Relaxed structures: P4/nmm ZrSiS(001) on Pmmn Cu3Al(001)

8 cells of ZrSiS(001) on 5 of Cu3Al(001), with [110] along [010]; the film is strained by +4.1% and +1.7% in the plane and −1.7% along its normal. The learned potential PET-MAD placed the film on the substrate, for up to three pairs of terminations. DFT then relaxed up to 6 Å on each side of the interface, with the rest of the substrate held and the rest of the film rigid, and the same atoms of each slab alone.

The interface (30 Al, 90 Cu, 32 S, 32 Si and 32 Zr atoms), relaxed in r2SCAN+rVV10:
216
Lattice="0 5.0961 0 -20.8757 0 0 0 0 40.96" pbc="T T F"
Cu -18.79 1.264 6.743
Cu -14.615 1.264 6.743
Cu -10.44 1.264 6.743
Cu -6.265 1.264 6.743
Cu -2.089 1.264 6.743
Cu -18.79 3.83 6.743
Cu -14.615 3.83 6.743
Cu -10.44 3.83 6.743
Cu -6.265 3.83 6.743
Cu -2.09 3.83 6.743
Al -16.701 2.549 7.265
Al -12.526 2.549 7.265
Al -8.351 2.549 7.265
Al -4.176 2.549 7.265
Al -0.001 2.549 7.265
Cu -16.701 5.094 7.345
Cu -12.526 5.094 7.345
Cu -8.35 5.094 7.345
Cu -4.175 5.094 7.345
Cu 0 5.094 7.345
Al -18.786 0 8.886
Al -14.611 0 8.886
Al -10.436 0 8.886
Al -6.261 0 8.886
Al -2.086 0 8.886
Cu -18.788 2.547 8.901
Cu -14.613 2.547 8.901
Cu -10.438 2.547 8.901
Cu -6.263 2.547 8.901
Cu -2.088 2.547 8.901
Cu -16.701 1.281 9.591
Cu -12.525 1.281 9.591
Cu -8.35 1.281 9.591
Cu -4.175 1.281 9.591
Cu 0 1.281 9.591
Cu -16.701 3.815 9.592
Cu -12.526 3.815 9.592
Cu -8.351 3.815 9.592
Cu -4.176 3.815 9.592
Cu -0.001 3.815 9.592
Cu -18.788 1.276 11.072
Cu -14.613 1.276 11.072
Cu -10.438 1.276 11.072
Cu -6.263 1.276 11.072
Cu -2.088 1.276 11.072
Cu -18.788 3.819 11.07
Cu -14.613 3.819 11.07
Cu -10.438 3.819 11.07
Cu -6.263 3.819 11.07
Cu -2.088 3.819 11.07
Cu -16.701 0 11.8
Cu -12.525 0 11.8
Cu -8.35 0 11.8
Cu -4.175 0 11.8
Cu 0 0 11.8
Al -16.701 2.548 11.813
Al -12.525 2.548 11.813
Al -8.35 2.548 11.813
Al -4.175 2.548 11.813
Al 0 2.548 11.813
Al -18.788 0 13.266
Al -14.613 0 13.266
Al -10.438 0 13.266
Al -6.263 0 13.266
Al -2.088 0 13.266
Cu -18.788 2.548 13.279
Cu -14.613 2.548 13.279
Cu -10.438 2.548 13.279
Cu -6.263 2.548 13.279
Cu -2.088 2.548 13.279
Cu -20.867 1.265 14.048
Cu -12.526 1.273 14.048
Cu -4.184 1.265 14.048
Cu -20.867 3.832 14.047
Cu -12.526 3.824 14.048
Cu -4.184 3.832 14.047
Cu -16.708 1.27 14.065
Cu -8.343 1.27 14.064
Cu -16.708 3.826 14.065
Cu -8.343 3.825 14.064
Cu -18.801 1.278 15.507
Cu -14.617 1.289 15.482
Cu -10.436 1.289 15.481
Cu -6.252 1.278 15.508
Cu -2.088 1.276 15.476
Cu -18.801 3.823 15.506
Cu -14.617 3.813 15.484
Cu -10.436 3.812 15.483
Cu -6.252 3.823 15.507
Cu -2.088 3.825 15.474
Cu -12.527 0.003 16.226
Al -4.165 2.55 16.234
Al -0.014 2.55 16.233
Cu -16.732 0.001 16.286
Cu -8.324 0.001 16.283
Cu -4.125 0.002 16.281
Cu -0.051 0.002 16.279
Al -16.673 2.549 16.294
Al -8.381 2.549 16.294
Al -12.525 2.55 16.273
Al -14.634 0.006 17.632
Al -10.423 0.006 17.631
Al -18.796 0.005 17.738
Al -6.257 0.004 17.733
Cu -18.69 2.554 17.745
Cu -6.365 2.553 17.749
Cu -2.091 2.554 17.698
Cu -14.585 2.553 17.82
Cu -10.468 2.554 17.826
Al -2.089 0.005 17.858
Cu -20.843 1.277 18.43
Cu -12.529 1.278 18.414
Cu -4.213 1.277 18.434
Cu -20.843 3.829 18.43
Cu -12.529 3.828 18.413
Cu -4.213 3.828 18.433
Cu -8.37 1.276 18.546
Cu -8.372 3.827 18.547
Cu -16.684 1.276 18.551
Cu -16.682 3.827 18.551
S -17.768 0.012 20.326
S -7.317 0.012 20.327
S -20.332 2.558 20.293
S -15.211 2.561 20.278
S -9.877 2.562 20.281
S -4.756 2.558 20.29
S -12.546 0.011 20.376
S -2.107 0.013 20.4
Zr -20.383 0.011 21.236
Zr -15.173 0.013 21.236
Zr -9.916 0.013 21.235
Zr -4.704 0.011 21.236
Zr -17.755 2.56 21.237
Zr -12.544 2.56 21.214
Zr -7.333 2.56 21.237
Zr -2.106 2.56 21.212
Si -13.856 1.292 23.349
Si -11.232 1.291 23.349
Si -13.856 3.829 23.349
Si -11.232 3.83 23.349
Si -19.068 1.285 23.357
Si -16.459 1.285 23.355
Si -8.63 1.284 23.355
Si -6.019 1.285 23.357
Si -3.407 1.292 23.351
Si -0.805 1.292 23.351
Si -19.068 3.835 23.357
Si -16.459 3.836 23.355
Si -8.63 3.837 23.354
Si -6.02 3.835 23.357
Si -3.407 3.828 23.351
Si -0.805 3.829 23.351
Zr -17.763 0.012 25.523
Zr -12.544 0.012 25.523
Zr -7.325 0.012 25.523
Zr -2.106 0.012 25.523
Zr -20.372 2.56 25.523
Zr -15.153 2.56 25.523
Zr -9.935 2.56 25.523
Zr -4.716 2.56 25.523
S -20.373 0.012 26.369
S -15.154 0.012 26.369
S -9.935 0.012 26.369
S -4.716 0.012 26.369
S -17.764 2.56 26.369
S -12.545 2.56 26.369
S -7.326 2.56 26.369
S -2.107 2.56 26.369
S -17.764 0.012 28.318
S -12.545 0.012 28.318
S -7.326 0.012 28.318
S -2.107 0.012 28.318
S -20.374 2.56 28.318
S -15.155 2.56 28.318
S -9.936 2.56 28.318
S -4.717 2.56 28.318
Zr -20.372 0.011 29.165
Zr -15.153 0.011 29.165
Zr -9.934 0.011 29.165
Zr -4.715 0.011 29.165
Zr -17.763 2.559 29.165
Zr -12.544 2.559 29.165
Zr -7.325 2.559 29.165
Zr -2.106 2.559 29.165
Si -19.071 1.287 31.305
Si -16.458 1.284 31.305
Si -13.852 1.287 31.305
Si -11.239 1.284 31.305
Si -8.633 1.287 31.305
Si -6.021 1.284 31.305
Si -3.414 1.287 31.305
Si -0.802 1.284 31.305
Si -19.068 3.832 31.305
Si -16.461 3.835 31.305
Si -13.849 3.832 31.305
Si -11.242 3.835 31.305
Si -8.63 3.832 31.305
Si -6.023 3.835 31.305
Si -3.411 3.832 31.305
Si -0.804 3.835 31.305
Zr -17.765 0.012 33.444
Zr -12.546 0.012 33.444
Zr -7.327 0.012 33.444
Zr -2.108 0.012 33.444
Zr -20.374 2.56 33.444
Zr -15.155 2.56 33.444
Zr -9.936 2.56 33.444
Zr -4.717 2.56 33.444
S -20.376 0.012 34.346
S -15.157 0.012 34.346
S -9.938 0.012 34.346
S -4.719 0.012 34.346
S -17.766 2.56 34.346
S -12.547 2.56 34.346
S -7.328 2.56 34.346
S -2.11 2.56 34.346

The strained slab of P4/nmm ZrSiS(001) alone (32 S, 32 Si and 32 Zr atoms), relaxed in r2SCAN+rVV10:
96
Lattice="0 5.0961 0 -20.8757 0 0 0 0 28" pbc="T T F"
S -17.765 0.019 6.945
S -12.546 0.019 6.945
S -7.327 0.019 6.945
S -2.108 0.019 6.945
S -20.374 2.567 6.945
S -15.156 2.567 6.945
S -9.937 2.567 6.945
S -4.718 2.567 6.945
Zr -20.374 0.019 7.875
Zr -15.155 0.019 7.875
Zr -9.936 0.019 7.875
Zr -4.717 0.019 7.875
Zr -17.764 2.567 7.875
Zr -12.546 2.567 7.875
Zr -7.327 2.567 7.875
Zr -2.108 2.567 7.875
Si -19.069 1.293 10.017
Si -16.46 1.293 10.017
Si -13.85 1.293 10.017
Si -11.241 1.292 10.017
Si -8.631 1.293 10.017
Si -6.022 1.293 10.017
Si -3.412 1.293 10.017
Si -0.803 1.292 10.017
Si -19.069 3.841 10.017
Si -16.46 3.841 10.017
Si -13.85 3.841 10.017
Si -11.241 3.841 10.017
Si -8.631 3.841 10.017
Si -6.022 3.841 10.017
Si -3.413 3.841 10.017
Si -0.803 3.841 10.017
Zr -17.764 0.018 12.186
Zr -12.545 0.018 12.186
Zr -7.326 0.018 12.186
Zr -2.107 0.018 12.186
Zr -20.374 2.566 12.186
Zr -15.155 2.566 12.186
Zr -9.936 2.566 12.186
Zr -4.717 2.566 12.186
S -20.375 0.018 13.032
S -15.156 0.018 13.032
S -9.937 0.018 13.032
S -4.718 0.018 13.032
S -17.765 2.566 13.032
S -12.546 2.566 13.032
S -7.327 2.566 13.032
S -2.108 2.566 13.032
S -17.766 0.018 14.981
S -12.547 0.018 14.981
S -7.328 0.018 14.981
S -2.109 0.018 14.981
S -20.375 2.566 14.981
S -15.156 2.566 14.981
S -9.937 2.566 14.981
S -4.718 2.566 14.981
Zr -20.374 0.017 15.828
Zr -15.155 0.017 15.828
Zr -9.936 0.017 15.828
Zr -4.717 0.017 15.828
Zr -17.764 2.565 15.828
Zr -12.545 2.565 15.828
Zr -7.326 2.565 15.828
Zr -2.107 2.565 15.828
Si -19.072 1.293 17.968
Si -16.46 1.29 17.968
Si -13.853 1.293 17.968
Si -11.241 1.29 17.968
Si -8.634 1.293 17.968
Si -6.022 1.29 17.968
Si -3.415 1.293 17.968
Si -0.803 1.29 17.968
Si -19.069 3.838 17.968
Si -16.462 3.841 17.968
Si -13.85 3.838 17.968
Si -11.244 3.841 17.968
Si -8.631 3.838 17.968
Si -6.025 3.841 17.968
Si -3.412 3.838 17.968
Si -0.806 3.841 17.968
Zr -17.766 0.018 20.107
Zr -12.547 0.018 20.107
Zr -7.328 0.018 20.107
Zr -2.109 0.018 20.107
Zr -20.375 2.566 20.107
Zr -15.157 2.566 20.107
Zr -9.938 2.566 20.107
Zr -4.719 2.566 20.107
S -20.377 0.018 21.009
S -15.158 0.018 21.009
S -9.939 0.018 21.009
S -4.72 0.018 21.009
S -17.768 2.566 21.009
S -12.549 2.566 21.009
S -7.33 2.566 21.009
S -2.111 2.566 21.009

The interface (30 Al, 90 Cu, 32 S, 32 Si and 32 Zr atoms), relaxed in r2SCAN+rVV10:
216
Lattice="0 5.0961 0 -20.8757 0 0 0 0 40.96" pbc="T T F"
Al -18.788 5.094 6.713
Al -14.613 5.094 6.713
Al -10.438 5.094 6.713
Al -6.263 5.094 6.713
Al -2.088 5.094 6.713
Cu -18.787 2.546 6.759
Cu -14.612 2.546 6.759
Cu -10.436 2.546 6.759
Cu -6.261 2.546 6.759
Cu -2.086 2.546 6.759
Cu -16.7 1.275 7.359
Cu -12.525 1.275 7.359
Cu -8.35 1.275 7.359
Cu -4.175 1.275 7.359
Cu 0 1.275 7.359
Cu -16.7 3.814 7.359
Cu -12.524 3.814 7.359
Cu -8.349 3.814 7.359
Cu -4.174 3.814 7.359
Cu 0.001 3.814 7.359
Cu -18.789 1.273 8.905
Cu -14.614 1.273 8.905
Cu -10.439 1.273 8.905
Cu -6.264 1.273 8.905
Cu -2.089 1.273 8.905
Cu -18.788 3.821 8.905
Cu -14.613 3.821 8.905
Cu -10.438 3.821 8.905
Cu -6.262 3.821 8.905
Cu -2.087 3.821 8.905
Al -16.701 2.548 9.614
Al -12.526 2.548 9.614
Al -8.351 2.548 9.614
Al -4.176 2.548 9.614
Al -0.001 2.548 9.614
Cu -16.701 5.095 9.591
Cu -12.526 5.095 9.591
Cu -8.351 5.095 9.591
Cu -4.176 5.095 9.591
Cu 0 5.095 9.591
Al -18.788 0 11.099
Al -14.613 0 11.099
Al -10.438 0 11.099
Al -6.263 0 11.099
Al -2.088 0 11.099
Cu -18.788 2.546 11.096
Cu -14.613 2.546 11.096
Cu -10.438 2.546 11.096
Cu -6.263 2.546 11.096
Cu -2.087 2.546 11.096
Cu -16.701 1.27 11.83
Cu -12.525 1.27 11.83
Cu -8.35 1.27 11.83
Cu -4.175 1.27 11.83
Cu 0 1.27 11.83
Cu -16.701 3.826 11.83
Cu -12.525 3.826 11.83
Cu -8.35 3.826 11.83
Cu -4.175 3.826 11.83
Cu 0 3.826 11.83
Cu -18.788 1.278 13.28
Cu -14.613 1.278 13.28
Cu -10.438 1.278 13.28
Cu -6.263 1.278 13.28
Cu -2.088 1.278 13.28
Cu -18.788 3.818 13.28
Cu -14.613 3.818 13.28
Cu -10.438 3.818 13.28
Cu -6.263 3.818 13.28
Cu -2.088 3.818 13.28
Cu -16.699 0 14.045
Cu -12.526 0.002 14.04
Cu -8.351 0 14.045
Cu -4.173 5.095 14.041
Cu -0.002 5.095 14.041
Al -16.699 2.547 14.077
Al -12.526 2.542 14.074
Al -8.352 2.547 14.077
Al -4.173 2.552 14.075
Al -0.003 2.552 14.075
Al -14.605 0.017 15.489
Al -10.446 0.016 15.487
Cu -18.792 2.548 15.533
Cu -6.259 2.547 15.533
Cu -2.088 2.543 15.54
Cu -14.603 2.553 15.533
Cu -10.448 2.553 15.532
Al -18.791 5.093 15.479
Al -6.259 5.092 15.479
Al -2.088 5.079 15.503
Cu -12.525 1.247 16.323
Cu -16.73 1.252 16.313
Cu -8.32 1.253 16.313
Cu -4.136 1.258 16.283
Cu -0.042 1.258 16.283
Cu -16.651 3.839 16.298
Cu -12.527 3.842 16.275
Cu -8.399 3.839 16.299
Cu -20.854 3.85 16.314
Cu -4.196 3.85 16.315
Cu -18.83 1.264 17.715
Cu -14.67 1.289 17.736
Cu -10.378 1.288 17.734
Cu -6.225 1.264 17.717
Cu -18.694 3.828 17.715
Cu -6.359 3.827 17.716
Cu -2.088 1.252 17.83
Cu -14.596 3.848 17.764
Cu -10.456 3.848 17.757
Cu -2.086 3.804 17.75
Al -12.525 2.538 18.397
Al -20.863 2.567 18.411
Al -4.189 2.567 18.409
Cu -20.83 0.039 18.521
Cu -4.221 0.04 18.518
Al -16.693 2.543 18.467
Al -8.36 2.544 18.471
Cu -12.523 5.054 18.5
Cu -16.707 5.08 18.616
Cu -8.348 5.082 18.623
S -17.715 1.276 20.399
S -7.305 1.277 20.397
S -2.07 1.259 20.422
S -20.33 3.838 20.428
S -15.166 3.828 20.392
S -9.85 3.827 20.391
S -4.688 3.839 20.43
S -12.508 1.254 20.45
Zr -20.357 1.275 21.35
Zr -15.134 1.27 21.337
Zr -9.882 1.269 21.338
Zr -4.661 1.275 21.35
Zr -17.713 3.832 21.348
Zr -12.51 3.82 21.35
Zr -7.304 3.832 21.348
Zr -2.07 3.824 21.333
Si -19.031 0.004 23.463
Si -16.421 0.004 23.464
Si -13.822 0.001 23.459
Si -11.195 0 23.459
Si -8.596 0.004 23.465
Si -5.987 0.004 23.463
Si -19.031 2.55 23.467
Si -16.422 2.548 23.463
Si -13.82 2.548 23.462
Si -11.197 2.548 23.462
Si -8.595 2.548 23.463
Si -5.986 2.55 23.467
Si -3.37 2.554 23.464
Si -0.771 2.554 23.464
Si -3.368 5.094 23.464
Si -0.774 5.094 23.464
Zr -17.727 1.276 25.634
Zr -12.509 1.276 25.634
Zr -7.29 1.276 25.634
Zr -2.071 1.276 25.634
Zr -20.337 3.824 25.634
Zr -15.118 3.824 25.634
Zr -9.899 3.824 25.634
Zr -4.68 3.824 25.634
S -20.338 1.276 26.48
S -15.119 1.276 26.48
S -9.9 1.276 26.48
S -4.681 1.276 26.48
S -17.728 3.824 26.48
S -12.51 3.824 26.48
S -7.291 3.824 26.48
S -2.072 3.824 26.48
S -17.729 1.276 28.43
S -12.51 1.276 28.43
S -7.291 1.276 28.43
S -2.072 1.276 28.43
S -20.338 3.824 28.43
S -15.119 3.824 28.43
S -9.9 3.824 28.43
S -4.681 3.824 28.43
Zr -20.337 1.275 29.276
Zr -15.118 1.275 29.276
Zr -9.899 1.275 29.276
Zr -4.68 1.275 29.276
Zr -17.727 3.823 29.276
Zr -12.508 3.823 29.276
Zr -7.29 3.823 29.276
Zr -2.071 3.823 29.276
Si -19.032 0 31.416
Si -16.426 0.002 31.416
Si -13.814 0 31.416
Si -11.207 0.002 31.416
Si -8.595 0 31.416
Si -5.988 0.002 31.416
Si -3.376 0 31.416
Si -0.769 0.002 31.416
Si -16.423 2.548 31.416
Si -11.204 2.548 31.416
Si -5.985 2.548 31.416
Si -0.766 2.548 31.416
Si -19.035 2.55 31.416
Si -13.816 2.55 31.416
Si -8.597 2.55 31.416
Si -3.378 2.55 31.416
Zr -17.729 1.276 33.555
Zr -12.51 1.276 33.555
Zr -7.291 1.276 33.555
Zr -2.073 1.276 33.555
Zr -20.339 3.824 33.555
Zr -15.12 3.824 33.555
Zr -9.901 3.824 33.555
Zr -4.682 3.824 33.555
S -20.34 1.276 34.458
S -15.121 1.276 34.458
S -9.902 1.276 34.458
S -4.684 1.276 34.458
S -17.731 3.824 34.458
S -12.512 3.824 34.458
S -7.293 3.824 34.458
S -2.074 3.824 34.458
